Hf4RhIn (P4/mmm)

The starting structure is a guess, made by putting other elements into another crystal's structure, and relaxing or resizing it with learned potentials.

Method
The geometry is from r2SCAN (VASP, 450 eV cutoff) under symmetry constraints. Single-point runs followed with MVS (VASP). Values from PBEsol (Quantum ESPRESSO) and the machine-learned potential PET-OMat-S follow a separate relaxation.

Computing times, on virtual CPUs of a shared AMD EPYC server
Method | k-points | One run
r2SCAN (VASP) | 12×12×4 | not given
r2SCAN (GPAW) | 12×12×4 | 3.8 min on 8 CPUs
PBEsol (Quantum ESPRESSO) | 12×12×4 | not given
OFR2 (VASP) | 12×12×4 | not given
MVS (VASP) | 12×12×4 | not given
PET-OMat-S | n/a | under 1 s on 1 CPU
One run is the wall time to compute the 6-atom cell from scratch, at fixed geometry with those k-points, plus any analysis of its bands, orbitals and charges, which differs between methods.

MVS is the meta-GGA “made very simple”, a forerunner of SCAN. The density of states is a broadened average over interpolated bands, and can be 20% or more from the value at the Fermi level itself.

Structure
The crystal is tetragonal (P4/mmm). Its primitive cell in extended XYZ format, in Å:
6
Lattice="3.2433 0 0 0 3.2433 0 0 0 11.5728" pbc="T T T"
Rh 0 0 0
In 1.622 1.622 5.786
Hf 0 0 3.677
Hf 0 0 7.895
Hf 1.622 1.622 1.641
Hf 1.622 1.622 9.932

Stability
At 0 K, PET-OMat-S finds no imaginary vibration in a supercell of 24 atoms.

Properties
Property | r2SCAN | PBEsol | PET-OMat-S | MVS
Formation energy (eV/atom) | −0.451 | −0.412 | −0.402 | n/a
Volume per atom (Å³) | 20.29 | 19.91 | 20.66 | n/a
Bulk modulus (GPa) | n/a | n/a | 114 | n/a
Density of states at E_F (states/eV per atom) | 0.61 | 0.70 | n/a | 0.54

It has no band gap in r2SCAN.